Relaxed point defects in MgHg2S3 (Imm2)

Each is one defect in a periodic cell, named by the atoms that it adds and removes. Nearby atoms may have rearranged, and its site needn't be the most stable one. Unless it was free, the lattice is the bulk crystal's, which may come from another functional.

Na in place of one Hg atom (Hg15Mg8NaS24, charge +1), relaxed in r2SCAN+rVV10:
48
Lattice="8.251 0 -5.7812 -8.251 0 -5.7812 0 12.3126 0" pbc="T T T"
Hg -0.014 8.032 -11.46
Mg 0.011 12.251 -11.537
Na 0.03 4.148 -11.01
S 0.003 10.265 -10.182
S -0.001 1.804 -10.046
S -0.004 6.31 -9.685
Hg -2.044 10.296 -8.731
Hg 2.046 10.296 -8.727
Hg -1.991 1.894 -8.563
Hg 1.979 1.901 -8.556
Mg -2.116 6.23 -8.577
Mg 2.111 6.232 -8.581
S -2.162 4.145 -7.307
S 2.167 4.15 -7.304
S -2.156 8.224 -7.24
S 2.144 8.222 -7.24
S -6.186 0.001 -7.067
S 6.212 0.002 -7.071
S -2.095 12.215 -7.043
S 2.117 12.217 -7.043
Hg -0.01 8.491 -5.952
Hg 0.001 4.264 -5.898
Mg 0.011 12.207 -5.858
Mg -4.129 0.027 -5.76
Mg 4.154 0.027 -5.766
Hg -4.165 8.242 -5.733
Hg 4.146 8.236 -5.731
Hg -3.676 4.086 -5.356
Hg 3.682 4.097 -5.357
S 0 1.99 -4.678
S -0.006 6.369 -4.508
S -4.106 10.361 -4.351
S 4.11 10.361 -4.353
S 0.004 10.383 -4.276
S -4.114 1.942 -4.234
S 4.114 1.949 -4.247
S -4.069 6.197 -4.121
S 4.058 6.198 -4.112
Hg -1.859 1.848 -2.968
Hg 1.857 1.824 -2.982
Mg -1.879 6.255 -3
Mg 1.865 6.261 -2.999
Hg -2.089 10.232 -2.812
Hg 2.093 10.228 -2.813
S -1.055 4.164 -1.88
S 1.059 4.164 -1.893
S -2.039 8.096 -1.436
S 2.021 8.098 -1.434

Na in place of one Hg atom (Hg31Mg16NaS48, charge -1), relaxed in r2SCAN+rVV10:
96
Lattice="8.251 0 -11.5624 8.251 0 11.5624 8.251 -12.3126 0" pbc="T T T"
S 12.377 -6.174 -9.967
Hg 14.471 -10.307 -8.67
Hg 10.311 -2.028 -8.654
Mg 14.438 -6.15 -8.646
S 14.422 -8.158 -7.254
S 10.308 -4.187 -7.271
S 6.179 -0.027 -7.069
S 10.325 -0.027 -7.068
Hg 16.499 -8.203 -5.777
Hg 8.248 -4.128 -5.764
Hg 12.361 -4.115 -5.755
Mg 8.252 -0.011 -5.79
Mg 12.386 -0.02 -5.785
Hg 12.369 -8.211 -5.743
S 12.371 -10.362 -4.376
S 16.501 -10.346 -4.371
S 8.248 -1.987 -4.368
S 12.366 -1.985 -4.351
S 8.251 -6.155 -4.205
S 12.393 -6.153 -4.216
S 16.503 -6.171 -4.201
Hg 14.427 -10.284 -2.87
Hg 18.573 -10.284 -2.87
Mg 10.333 -6.163 -2.917
Mg 14.442 -6.176 -2.899
Mg 18.564 -6.177 -2.898
Hg 14.436 -2.039 -2.858
Hg 10.305 -10.239 -2.841
Hg 6.195 -2.046 -2.846
Hg 10.299 -2.046 -2.845
S 10.316 -8.111 -1.529
S 14.44 -8.146 -1.475
S 18.562 -8.146 -1.474
S 6.203 -4.189 -1.478
S 10.294 -4.189 -1.478
S 14.428 -4.197 -1.483
S 2.061 -0.011 -1.31
S 6.187 -0.002 -1.299
S 10.317 -0.002 -1.299
S 14.442 -0.011 -1.31
Hg 12.309 -8.191 -0.022
Hg 16.5 -8.217 0.017
Hg 20.694 -8.191 -0.022
Hg 4.142 -4.152 0.027
Hg 12.354 -4.152 0.026
Hg 16.499 -4.174 0.011
Mg 16.502 -0.054 0.009
Mg 4.118 0.001 -0.001
Mg 8.252 -0.014 -0.004
Mg 12.386 0.001 -0.001
Na 8.259 -8.213 0.088
Hg 8.246 -4.272 0.083
S 8.247 -10.453 1.439
S 16.5 -10.353 1.418
S 12.378 -10.331 1.414
S 20.622 -10.331 1.414
S 4.126 -1.991 1.403
S 8.249 -2.005 1.376
S 12.371 -1.991 1.403
S 16.5 -2.047 1.406
S 12.377 -6.173 1.595
S 16.503 -6.19 1.591
S 8.252 -6.145 1.704
Hg 10.274 -10.309 2.892
Hg 14.426 -10.292 2.91
Hg 18.571 -10.292 2.91
Mg 14.438 -6.175 2.886
Mg 18.567 -6.175 2.886
Mg 10.317 -6.149 2.918
Hg 6.209 -2.042 2.891
Hg 10.286 -2.042 2.891
Hg 14.436 -2.028 2.908
S 10.326 -8.158 4.307
S 14.44 -8.149 4.308
S 18.558 -8.149 4.308
S 6.172 -4.159 4.32
S 10.327 -4.158 4.321
S 14.441 -4.187 4.291
S 6.192 -0.017 4.471
S 10.312 -0.017 4.471
Hg 12.376 -8.211 5.819
Hg 16.498 -8.207 5.825
Hg 8.248 -4.141 5.798
Hg 12.387 -4.117 5.809
Mg 8.252 -0.017 5.772
Mg 12.37 -0.022 5.777
S 12.381 -10.361 7.188
S 16.5 -10.362 7.186
S 8.248 -1.995 7.194
S 12.381 -1.985 7.211
S 12.363 -6.155 7.349
Mg 14.423 -6.166 8.65
Hg 14.443 -10.235 8.725
Hg 10.309 -2.039 8.705
S 14.441 -8.111 10.042
S 10.321 -4.197 10.08

Tl in place of one Mg atom (Hg16Mg7S24Tl, charge +1), loosely relaxed in r2SCAN+rVV10:
48
Lattice="8.251 0 -5.7812 -8.251 0 -5.7812 0 12.3126 0" pbc="T T T"
Tl -0.004 12.309 -11.525
S -0.01 2.056 -10.089
S 0.005 10.252 -10.086
S 0.008 6.151 -9.977
Mg -2.052 6.159 -8.68
Mg 2.067 6.153 -8.679
Hg -2.138 2.054 -8.576
Hg 2.119 2.054 -8.593
Hg -2.125 10.261 -8.582
Hg 2.132 10.261 -8.582
S -6.157 0.002 -7.162
S -2.064 4.196 -7.242
S 2.06 4.191 -7.241
S -2.064 8.119 -7.241
S 2.059 8.118 -7.245
S 6.162 12.301 -7.174
S 2.073 0.003 -7.093
S -2.062 12.311 -7.087
Mg -4.117 0 -5.777
Mg 0.007 0 -5.803
Hg -4.133 4.158 -5.753
Mg 4.129 12.31 -5.782
Hg -0.005 4.142 -5.742
Hg 4.116 4.144 -5.743
Hg -4.132 8.164 -5.748
Hg -0.004 8.169 -5.743
Hg 4.114 8.159 -5.748
S -4.153 1.988 -4.393
S -0.005 1.974 -4.388
S 4.145 1.979 -4.386
S -4.143 10.328 -4.387
S 0.012 10.337 -4.389
S 4.155 10.326 -4.39
S -4.123 6.158 -4.184
S 0.007 6.156 -4.182
S 4.137 6.154 -4.185
Hg -2.075 2.09 -2.93
Hg 2.057 2.101 -2.93
Mg -2.058 6.152 -2.897
Mg 2.072 6.155 -2.898
Hg -2.054 10.188 -2.939
Hg 2.077 10.216 -2.923
S -2.08 4.166 -1.483
S 2.065 4.172 -1.479
S -2.072 8.132 -1.474
S 2.069 8.139 -1.482
Hg -0.016 4.173 -0.026
Hg 0 8.134 -0.018

Tl in place of one Mg atom (Hg16Mg7S24Tl, charge -1), relaxed in r2SCAN+rVV10:
48
Lattice="8.251 0 -5.7812 -8.251 0 -5.7812 0 12.3126 0" pbc="T T T"
Hg -0.002 4.055 -11.403
Hg -0.006 8.262 -11.403
S 0.042 2.039 -9.957
S 0.037 10.277 -9.954
S 0.011 6.158 -9.927
Hg -2.063 2.024 -8.581
Hg 2.168 1.958 -8.567
Mg -2.044 6.156 -8.63
Mg 2.062 6.152 -8.622
Hg -2.063 10.299 -8.568
Hg 2.16 10.319 -8.565
S 5.421 -0.001 -7.591
S -5.816 0.002 -7.267
S -2.113 4.197 -7.205
S 2.095 4.175 -7.215
S -2.119 8.118 -7.207
S 2.091 8.119 -7.201
S -2.038 0.006 -7.019
S 1.902 12.303 -6.991
Hg -0.006 4.116 -5.797
Hg -4.24 4.194 -5.788
Hg 4.164 4.164 -5.753
Hg -4.239 8.137 -5.776
Hg 4.171 8.148 -5.752
Hg -0.022 8.196 -5.793
Mg -4.049 0.005 -5.682
Mg -0.075 0.001 -5.652
Mg 3.967 12.309 -5.726
S 4.191 2.013 -4.392
S -4.162 2.075 -4.417
S -4.161 10.251 -4.411
S 4.196 10.296 -4.388
S 0.016 2.023 -4.315
S 0.027 10.291 -4.315
S -0.012 6.155 -4.229
S -4.139 6.159 -4.148
S 4.145 6.155 -4.143
Hg -2.06 2.125 -2.87
Hg 2.134 2.06 -2.858
Mg -2.042 6.155 -2.906
Mg 2.032 6.155 -2.93
Hg -2.046 10.193 -2.875
Hg 2.143 10.245 -2.844
S -2.009 4.216 -1.45
S 1.972 4.207 -1.499
S -2.01 8.1 -1.456
S 1.973 8.1 -1.493
Tl -0.228 0.002 -0.387

Tl in place of one Mg atom (Hg32Mg15S48Tl, atomic moments summing to 0.7 μB), relaxed in r2SCAN+rVV10:
96
Lattice="8.251 0 -11.5624 8.251 0 11.5624 8.251 -12.3126 0" pbc="T T T"
S 12.376 -6.157 -9.983
Hg 14.381 -10.255 -8.593
Hg 10.363 -2.057 -8.594
S 14.43 -8.092 -7.244
S 10.314 -4.221 -7.246
S 6.184 0 -7.088
S 10.315 0 -7.089
Hg 12.367 -8.159 -5.751
Hg 16.498 -8.177 -5.757
Hg 12.377 -4.158 -5.754
Hg 8.246 -4.136 -5.757
Mg 8.249 0 -5.794
S 12.395 -10.321 -4.399
S 16.498 -10.33 -4.387
S 8.246 -1.983 -4.387
S 12.348 -1.995 -4.402
S 8.25 -6.163 -4.182
S 12.376 -6.157 -4.162
S 16.501 -6.15 -4.182
Hg 14.436 -10.283 -2.876
Hg 18.558 -10.281 -2.876
Hg 10.326 -10.227 -2.911
Mg 14.443 -6.167 -2.884
Mg 18.56 -6.166 -2.883
Mg 6.192 -6.147 -2.883
Mg 10.31 -6.147 -2.884
Hg 14.419 -2.091 -2.918
Hg 6.185 -2.031 -2.876
Hg 10.307 -2.031 -2.877
S 10.311 -8.13 -1.474
S 14.434 -8.148 -1.476
S 18.562 -8.147 -1.476
S 6.185 -4.165 -1.476
S 10.312 -4.165 -1.477
S 14.436 -4.183 -1.475
S 2.24 0.001 -1.435
S 14.247 -0.001 -1.445
S 6.218 0 -1.319
S 10.274 0 -1.32
Hg 12.373 -8.19 0.025
Hg 16.498 -8.218 0.02
Hg 20.622 -8.191 0.025
Hg 8.247 -8.126 0.015
Hg 16.499 -4.186 0.015
Hg 4.123 -4.123 0.025
Hg 8.247 -4.094 0.02
Hg 12.372 -4.122 0.025
Mg 4.189 0 0.008
Mg 8.247 0 0.004
Mg 12.303 0 0.005
Tl 16.489 0 -0.01
S 12.378 -10.333 1.415
S 16.5 -10.347 1.424
S 20.622 -10.334 1.413
S 4.124 -1.98 1.414
S 8.246 -1.965 1.425
S 12.369 -1.979 1.414
S 8.247 -10.168 1.539
S 16.497 -2.145 1.539
S 12.376 -6.156 1.58
S 16.501 -6.205 1.591
S 8.25 -6.108 1.59
Hg 14.44 -10.284 2.925
Hg 18.559 -10.285 2.924
Mg 14.438 -6.176 2.878
Mg 18.566 -6.176 2.877
Mg 6.187 -6.137 2.878
Mg 10.314 -6.137 2.878
Hg 6.186 -2.028 2.924
Hg 10.306 -2.029 2.925
Hg 10.365 -10.256 2.968
Hg 14.379 -2.058 2.969
S 10.314 -8.092 4.317
S 14.435 -8.142 4.306
S 18.563 -8.142 4.305
S 6.185 -4.171 4.305
S 10.313 -4.171 4.305
S 14.43 -4.221 4.318
S 6.187 0 4.486
S 10.313 0 4.486
Hg 12.378 -8.155 5.81
Hg 16.499 -8.176 5.801
Hg 12.367 -4.154 5.814
Hg 8.248 -4.137 5.801
Mg 4.123 0 5.776
Mg 8.25 0 5.78
Mg 12.376 0.001 5.776
S 12.348 -10.319 7.16
S 16.5 -10.33 7.19
S 8.248 -1.984 7.189
S 12.394 -1.991 7.163
S 12.376 -6.156 7.402
Hg 14.418 -10.224 8.646
Hg 10.325 -2.083 8.652
S 14.435 -8.13 10.088
S 10.312 -4.182 10.087

Si in place of one S atom (Hg16Mg8S23Si, charge -2), loosely relaxed in r2SCAN+rVV10:
48
Lattice="8.251 0 -5.7812 -8.251 0 -5.7812 0 12.3126 0" pbc="T T T"
Hg -0.016 8.078 -11.5
Hg 0.015 3.804 -11.36
Si 0.015 1.681 -10.23
S 0.006 10.228 -10.145
S 0.007 6.112 -9.963
Hg -1.767 2.107 -8.679
Hg 1.744 2.235 -8.663
Mg -2.036 6.173 -8.648
Mg 2.052 6.185 -8.649
Hg -2.019 10.442 -8.57
Hg 2.02 10.458 -8.555
S -2.076 8.181 -7.269
S 2.066 8.191 -7.268
S -2.138 4.238 -7.183
S -6.146 12.299 -7.196
S 6.145 12.292 -7.198
S 2.164 4.282 -7.139
S 2.1 0.046 -6.961
S -2.107 0.01 -6.938
Hg -0.005 4.11 -5.835
Hg -4.176 8.12 -5.816
Hg 4.163 8.135 -5.819
Hg -0.009 8.151 -5.78
Mg -4.193 0.019 -5.727
Mg 4.179 0.024 -5.743
Hg -4.222 4.001 -5.726
Hg 4.267 4.013 -5.697
Mg 0.006 12.303 -5.744
S -0.009 1.999 -4.371
S -4.248 10.285 -4.409
S 0.009 10.297 -4.364
S 4.242 10.296 -4.413
S -4.149 1.961 -4.28
S 4.131 1.957 -4.281
S -4.163 6.157 -4.21
S 0.004 6.155 -4.209
S 4.18 6.175 -4.207
Mg -2.085 6.195 -2.952
Mg 2.096 6.203 -2.956
Hg -2.158 10.3 -2.997
Hg 2.167 10.301 -2.976
Hg -2.073 2.163 -2.864
Hg 2.047 2.169 -2.867
S -2.033 4.283 -1.503
S 2.052 4.292 -1.508
S -2.031 8.174 -1.543
S 2.02 8.173 -1.535
Mg -0.001 12.021 -0.229

Si in place of one S atom (Hg16Mg8S23Si), loosely relaxed in r2SCAN+rVV10:
48
Lattice="8.251 0 -5.7812 -8.251 0 -5.7812 0 12.3126 0" pbc="T T T"
S 0.012 5.697 -9.968
S 0.003 11.538 -9.903
Si -0.002 1.391 -9.691
Mg -2.012 6.195 -8.702
Mg 2.034 6.198 -8.707
Hg -1.896 2.3 -8.536
Hg 1.873 2.318 -8.523
Hg 2.332 10.627 -8.45
Hg -2.324 10.653 -8.462
S -2.014 8.267 -7.397
S 2.017 8.259 -7.384
S 6.065 0.019 -7.306
S -2.181 4.354 -7.109
S 2.188 4.363 -7.102
S -2.137 0.127 -6.811
S 2.136 0.128 -6.829
Hg -4.047 8.006 -5.906
Hg 4.056 8.008 -5.891
Hg -4.342 4.06 -5.756
Hg 0 4.161 -5.8
Hg -0.009 8.145 -5.837
Mg -4.25 0.009 -5.675
Mg 4.242 0.007 -5.676
Hg 4.347 4.059 -5.749
Mg 0.004 12.288 -5.695
S -4.237 10.213 -4.451
S -0.011 2.027 -4.39
S 4.235 10.215 -4.446
S 0.005 10.261 -4.361
S -4.255 2.006 -4.303
S 4.235 2.002 -4.301
S -4.141 6.148 -4.202
S 4.161 6.147 -4.195
S 0.008 6.203 -4.211
Hg -2.142 2.215 -3.023
Hg 2.112 2.212 -3.029
Hg -2.14 10.249 -3.016
Hg 2.142 10.225 -2.999
Mg -2.066 6.159 -2.939
Mg 2.081 6.156 -2.934
S 2.188 0.016 -1.532
S -1.885 4.213 -1.467
S 1.89 4.208 -1.469
S -2.029 8.14 -1.49
S 2.024 8.129 -1.479
Mg 0.003 12.239 -0.634
Hg -0.017 7.297 -0.215
Hg -0.006 2.901 -0.108

Si in place of one S atom (Hg16Mg8S23Si, charge +2), loosely relaxed in r2SCAN+rVV10:
48
Lattice="8.251 0 -5.7812 -8.251 0 -5.7812 0 12.3126 0" pbc="T T T"
S 0.072 10.193 -10.123
S -0.236 5.544 -9.891
Hg 1.261 1.517 -9.706
Hg -2.116 10.381 -8.822
Hg -1.67 1.979 -8.721
Mg 1.967 5.957 -8.684
Mg -2.218 6.505 -8.663
Hg 2.108 10.337 -8.493
Si -0.47 4.045 -8.307
S 1.492 3.847 -7.47
S -5.918 4.059 -7.366
S 1.978 8.011 -7.395
S 2.108 0.166 -7.259
S 6.027 4.04 -7.295
S -1.955 0.001 -7.174
S -6.052 8.057 -7.209
S -2.137 8.391 -7.228
S -6.067 12.116 -7.092
S 6.344 12.228 -7.009
S -1.888 4.847 -6.89
Hg 4.039 8.278 -5.986
Mg 4.134 12.281 -5.973
Hg -0.023 8.221 -5.864
Mg 0.135 12.255 -5.906
Mg -8.089 12.181 -5.757
Mg -3.983 12.265 -5.839
Hg -4.072 8.195 -5.556
Hg -4.046 3.922 -5.531
Hg 4.524 3.981 -5.169
Hg 0.221 4.114 -5.064
S 4.107 10.312 -4.517
S 0.08 10.316 -4.405
S 4.307 1.745 -4.289
S -4.179 1.831 -4.316
S 0.061 1.821 -4.297
S 4.107 6.23 -4.331
S -4.112 10.358 -4.31
S -4.203 6.067 -4.179
S 0.043 6.313 -4.057
Hg -1.993 10.309 -2.965
Hg -2.141 1.758 -2.924
Hg 2.17 1.753 -2.86
Mg -2.129 6.081 -2.906
Mg 2.163 6.141 -2.879
Hg 2.133 10.141 -2.935
S -2.086 8.091 -1.561
Hg 0.071 4.134 -0.793
Hg 0.016 8.521 -0.369

Si in place of one S atom (Hg16Mg8S23Si, charge +4), loosely relaxed in r2SCAN+rVV10:
48
Lattice="8.251 0 -5.7812 -8.251 0 -5.7812 0 12.3126 0" pbc="T T T"
S -0.025 10.232 -10.107
S -0.134 5.515 -9.975
Hg -1.455 1.816 -8.904
Mg 1.994 6.04 -8.72
Mg -2.119 6.373 -8.663
Hg 2.105 10.048 -8.716
Hg -2.17 10.278 -8.702
Hg 2.653 1.648 -8.558
Si -0.295 3.913 -8.521
S 1.612 3.884 -7.519
S 5.916 4.095 -7.322
S 1.908 7.986 -7.305
S -2.049 0.02 -7.232
S -6.146 8.052 -7.187
S -2.05 8.254 -7.217
S -1.845 4.458 -7.138
S 2.022 12.135 -7.125
S 6.164 12.247 -7.087
S -6.2 12.25 -7.053
Hg 3.97 8.288 -5.947
Mg -4.079 12.302 -5.912
Mg -0.059 12.273 -5.874
Hg -4.083 8.357 -5.755
Mg 4.089 12.172 -5.838
Hg -0.035 8.327 -5.713
Hg -4.424 4.226 -5.479
Hg 4.424 4.011 -5.079
Hg -0.054 4.19 -5.129
S -3.96 1.994 -4.513
S 0.09 1.89 -4.373
S 4.064 10.248 -4.392
S -4.131 10.435 -4.358
S 4.359 1.744 -4.325
S 4.152 6.264 -4.296
S 0.038 10.405 -4.32
S -4.203 6.278 -4.207
S 0.007 6.342 -4.042
Hg 2.232 1.735 -2.989
Hg -2.062 10.227 -2.963
Mg -2.162 6.142 -2.912
Mg 2.166 6.176 -2.925
Hg -1.923 1.88 -2.848
Hg 2.083 10.165 -2.841
S 2.264 4.051 -1.669
S -2.161 8.112 -1.517
Hg -0.015 4.217 -1
Hg -0.06 8.49 -0.331
Mg -0.024 11.967 -0.175

Si in place of one S atom (Hg16Mg8S23Si, charge -1, atomic moments summing to 0.5 μB), relaxed in r2SCAN+rVV10:
48
Lattice="8.251 0 -5.7812 -8.251 0 -5.7812 0 12.3126 0" pbc="T T T"
Hg -0.011 8.105 -11.468
Si 0.012 1.993 -10.093
S -0.004 10.294 -10.117
S 0.007 6.082 -10.002
Hg -1.95 1.946 -8.724
Hg 1.964 1.944 -8.704
Mg -2.029 6.124 -8.671
Mg 2.044 6.119 -8.671
Hg -2.067 10.343 -8.573
Hg 2.051 10.329 -8.579
S -2.066 8.125 -7.266
S 2.055 8.12 -7.264
S 2.124 4.146 -7.245
S -2.12 4.152 -7.249
S -6.169 0.041 -7.122
S 6.184 0.049 -7.114
S -2.107 12.285 -6.975
S 2.115 12.276 -6.98
Hg -0.004 4.144 -5.859
Mg 0.004 0.006 -5.766
Hg -4.156 8.155 -5.798
Hg -0.012 8.191 -5.761
Hg 4.147 8.159 -5.811
Mg -4.166 0.009 -5.724
Mg 4.174 0.012 -5.724
Hg -4.168 4.078 -5.729
Hg 4.167 4.077 -5.713
S -0.004 2.011 -4.392
S -4.181 10.304 -4.37
S 0.002 10.333 -4.358
S 4.18 10.303 -4.376
S -4.075 1.978 -4.322
S 4.069 1.975 -4.313
S -4.15 6.175 -4.206
S 0.008 6.155 -4.222
S 4.167 6.183 -4.21
Mg 2.087 6.239 -2.952
Hg -2.025 2.163 -2.859
Hg 2.01 2.158 -2.855
Mg -2.07 6.238 -2.95
Hg -2.106 10.344 -2.91
Hg 2.107 10.327 -2.907
S -2.093 4.301 -1.518
S 2.091 4.301 -1.524
S -2.028 8.199 -1.507
S 2.023 8.192 -1.498
Mg 0.011 12.123 -0.125
Hg -0.004 3.855 -0.035

Si in place of one S atom (Hg16Mg8S23Si, charge +1, atomic moments summing to 0.6 μB), loosely relaxed in r2SCAN+rVV10:
48
Lattice="8.251 0 -5.7812 -8.251 0 -5.7812 0 12.3126 0" pbc="T T T"
S 0.046 10.348 -10.168
S -0.247 5.589 -9.861
Hg 1.536 1.488 -9.44
Hg -1.764 2.116 -8.783
Hg -2.158 10.447 -8.848
Mg 1.981 5.932 -8.729
Mg -2.23 6.515 -8.669
Hg 2.114 10.217 -8.591
Si -0.474 4.116 -8.281
S 1.486 3.847 -7.462
S 2.015 7.975 -7.401
S -2.19 8.434 -7.267
S 2.101 0.022 -7.235
S -1.987 0.072 -7.227
S -6.061 8.117 -7.205
S -6.071 12.196 -7.141
S 6.318 12.247 -7.064
S -1.873 4.9 -6.841
Hg -0.049 8.24 -5.964
Mg 4.154 12.31 -5.954
Hg 4.049 8.179 -5.881
Mg -3.998 12.271 -5.869
Mg 0.074 12.261 -5.926
Mg -8.089 0.038 -5.802
Hg -8.152 2.912 -5.8
Hg -4.14 3.9 -5.846
Hg 4.685 4.052 -5.493
Hg -4.071 8.082 -5.506
Hg 0.173 4.078 -4.944
S 4.071 10.319 -4.545
S -4.095 1.885 -4.4
S 4.272 1.862 -4.381
S -4.11 10.338 -4.378
S 0.05 10.306 -4.442
S 0.056 1.775 -4.291
S 4.065 6.152 -4.282
S -4.16 5.97 -4.176
S 0.06 6.357 -4.137
Hg -2.021 10.33 -2.971
Mg -2.067 6.103 -2.913
Hg 2.1 10.193 -2.938
Hg -2.165 1.953 -2.832
Hg 2.221 1.951 -2.841
Mg 2.097 6.15 -2.826
S -2.114 8.118 -1.557
S -1.905 4.122 -1.526
S 2.109 4.122 -1.538
Hg -0.006 8.62 -0.385

Si in place of one S atom (Hg16Mg8S23Si, charge +3, atomic moments summing to 0.6 μB), loosely relaxed in r2SCAN+rVV10:
48
Lattice="8.251 0 -5.7812 -8.251 0 -5.7812 0 12.3126 0" pbc="T T T"
S 0.058 10.244 -10.093
S -0.16 5.531 -9.949
Hg 1.508 1.394 -9.339
Hg -1.384 1.811 -8.871
Mg 1.994 6.018 -8.684
Hg -2.132 10.283 -8.748
Mg -2.162 6.356 -8.642
Hg 2.154 10.198 -8.57
Si -0.301 4.015 -8.426
S 1.599 3.871 -7.486
S -5.932 4.067 -7.404
S 5.932 4.105 -7.316
S 2.005 8.001 -7.32
S 2.104 -0.001 -7.173
S -6.104 8.061 -7.224
S -2.056 8.257 -7.231
S -1.944 12.307 -7.199
S -1.923 4.443 -7.103
S -6.113 12.207 -7.083
S 6.351 12.28 -6.999
Hg 4.079 8.346 -5.937
Mg 0.082 12.227 -5.861
Mg -3.996 12.288 -5.911
Mg 4.174 12.306 -5.923
Hg 0.018 8.282 -5.795
Hg -4.075 8.321 -5.704
Mg -8.094 12.212 -5.72
Hg -4.418 4.019 -5.302
Hg 4.496 4.015 -5.053
Hg 0.066 4.098 -5.134
S 4.105 10.351 -4.45
S -4.219 1.813 -4.335
S 0.021 1.824 -4.299
S 4.416 1.765 -4.254
S 4.142 6.279 -4.31
S 0.058 10.332 -4.343
S -4.083 10.406 -4.34
S -4.215 6.198 -4.226
S 0.015 6.285 -4.096
Hg 2.207 1.757 -2.974
Hg -2.162 1.841 -2.873
Mg -2.152 6.132 -2.943
Mg 2.155 6.164 -2.927
Hg 2.117 10.177 -2.883
Hg -2.015 10.329 -2.904
S -2.089 8.109 -1.551
Hg 0.01 4.164 -1.069
Hg -0.007 8.579 -0.338

Sb in place of one S atom (Hg16Mg8S23Sb, charge -1), loosely relaxed in r2SCAN+rVV10:
48
Lattice="8.251 0 -5.7812 -8.251 0 -5.7812 0 12.3126 0" pbc="T T T"
Hg 0.012 4.055 -11.463
Hg -0.016 8.123 -11.522
Sb -0.004 1.735 -10.25
S 0.007 10.238 -10.124
S 0.007 6.166 -9.95
Hg -1.959 2.123 -8.552
Hg 1.934 2.172 -8.551
Mg -2.046 6.178 -8.647
Mg 2.061 6.187 -8.648
Hg -2.043 10.4 -8.569
Hg 2.048 10.406 -8.558
S -2.071 8.174 -7.258
S 2.061 8.178 -7.254
S -2.143 4.259 -7.158
S -6.132 12.274 -7.211
S 6.138 12.267 -7.215
S 2.156 4.279 -7.143
S -2.105 0.004 -6.956
S 2.111 0.023 -6.97
Hg 0 4.122 -5.815
Hg -4.178 8.128 -5.831
Hg 4.165 8.138 -5.832
Hg -0.011 8.153 -5.764
Mg 0.008 12.305 -5.753
Mg -4.189 0.012 -5.732
Mg 4.192 0.017 -5.741
Hg -4.234 4.043 -5.674
Hg 4.251 4.05 -5.663
S -0.007 1.998 -4.382
S -4.245 10.284 -4.42
S 0.008 10.306 -4.371
S 4.246 10.291 -4.422
S -4.125 1.96 -4.288
S 4.11 1.96 -4.29
S -4.161 6.177 -4.205
S 0.005 6.152 -4.203
S 4.178 6.186 -4.205
Mg -2.081 6.192 -2.953
Mg 2.094 6.202 -2.957
Hg -2.16 10.266 -3.022
Hg 2.17 10.268 -3.006
Hg -2.041 2.128 -2.853
Hg 2.019 2.133 -2.852
S -2.066 4.265 -1.512
S 2.079 4.275 -1.518
S -2.03 8.166 -1.543
S 2.019 8.168 -1.536
Mg 0.003 11.884 -0.332

Sb in place of one S atom (Hg16Mg8S23Sb, charge +1), loosely relaxed in r2SCAN+rVV10:
48
Lattice="8.251 0 -5.7812 -8.251 0 -5.7812 0 12.3126 0" pbc="T T T"
Sb -0.004 1.525 -10.247
S 0.009 5.838 -10.007
S -0.004 11.279 -9.906
Mg -2.025 6.192 -8.685
Mg 2.043 6.194 -8.687
Hg -1.817 2.209 -8.45
Hg 1.807 2.21 -8.45
Hg 2.141 10.524 -8.441
Hg -2.163 10.551 -8.441
S 5.992 4.15 -7.292
S -5.985 4.151 -7.3
S -1.977 8.232 -7.333
S 1.971 8.222 -7.32
S -6.102 12.235 -7.234
S 6.105 12.24 -7.239
S -2.128 4.319 -7.12
S 2.135 4.321 -7.122
S -2.125 0.129 -6.836
S 2.129 0.122 -6.85
Hg -4.056 8.085 -5.904
Hg 4.054 8.077 -5.898
Mg -4.233 0.01 -5.677
Mg 0.005 0.015 -5.686
Mg 4.232 0.004 -5.687
Hg 0.003 4.247 -5.746
Hg -0.016 8.14 -5.695
Hg -4.089 4.019 -5.508
Hg 4.085 4.01 -5.504
S 0 2.07 -4.366
S -4.321 10.231 -4.44
S 4.317 10.227 -4.441
S -0.001 10.308 -4.32
S -4.26 1.933 -4.207
S 4.256 1.921 -4.207
S -4.156 6.213 -4.201
S 4.173 6.206 -4.2
S 0.006 6.186 -4.076
Hg -2.239 10.282 -3.109
Hg 2.233 10.279 -3.109
Hg -2.085 1.985 -2.998
Hg 2.08 1.979 -2.994
Mg -2.127 6.191 -2.883
Mg 2.141 6.196 -2.886
S -2.042 8.207 -1.488
S 2.037 8.206 -1.488
Hg 0.004 4.122 -0.692
Mg 0 11.581 -0.72
Hg -0.005 7.559 -0.192

Sb in place of one S atom (Hg16Mg8S23Sb, charge +3), relaxed in r2SCAN+rVV10:
48
Lattice="8.251 0 -5.7812 -8.251 0 -5.7812 0 12.3126 0" pbc="T T T"
Sb 0.251 0.386 -11.057
Hg -0.159 3.607 -10.93
S -0.063 10.28 -10.286
S -0.039 6.065 -9.645
Hg -1.702 2.525 -8.986
Hg 1.829 10.354 -8.577
Mg 2.106 6.247 -8.474
Mg -2.182 6.327 -8.509
Hg -1.944 10.538 -8.294
Hg 2.481 2.189 -8.247
S -1.941 0.434 -7.225
S -2.229 4.32 -7.145
S 2.007 4.281 -7.062
S 6.171 4.322 -7.055
S -2.034 8.336 -7.148
S 2.071 8.286 -7.1
S -6.312 12.234 -7.076
S 2.16 0.009 -6.982
S -6.499 4.193 -6.919
Mg -4.056 0.258 -5.94
Hg -4.247 8.257 -5.942
Mg 4.4 0.111 -5.774
Mg -0.026 0.134 -5.735
Hg -0.193 4.135 -5.726
Hg -4.285 4.258 -5.659
Hg 4.121 4.104 -5.575
Hg -7.622 7.487 -5.573
Hg -0.008 8.135 -5.573
Hg 4.175 8.067 -5.642
S -4.435 10.532 -4.593
S 4.486 10.375 -4.429
S -4.095 2.059 -4.287
S 0.072 2.056 -4.286
S 4.142 1.963 -4.209
S -4.184 6.387 -4.156
S -0.184 10.455 -4.176
S -0.072 6.144 -4.1
S 4.017 6.178 -4.023
Hg 2.189 10.505 -3.999
Hg -2.999 9.618 -3.011
Hg -1.919 2.415 -2.842
Mg -2.121 6.22 -2.798
Hg 2.112 2.273 -2.737
Mg 1.923 6.128 -2.728
S 1.86 8.399 -1.625
Mg -0.063 10.249 -1.582
S -1.895 8.316 -1.383
S -1.591 0.078 -1.142
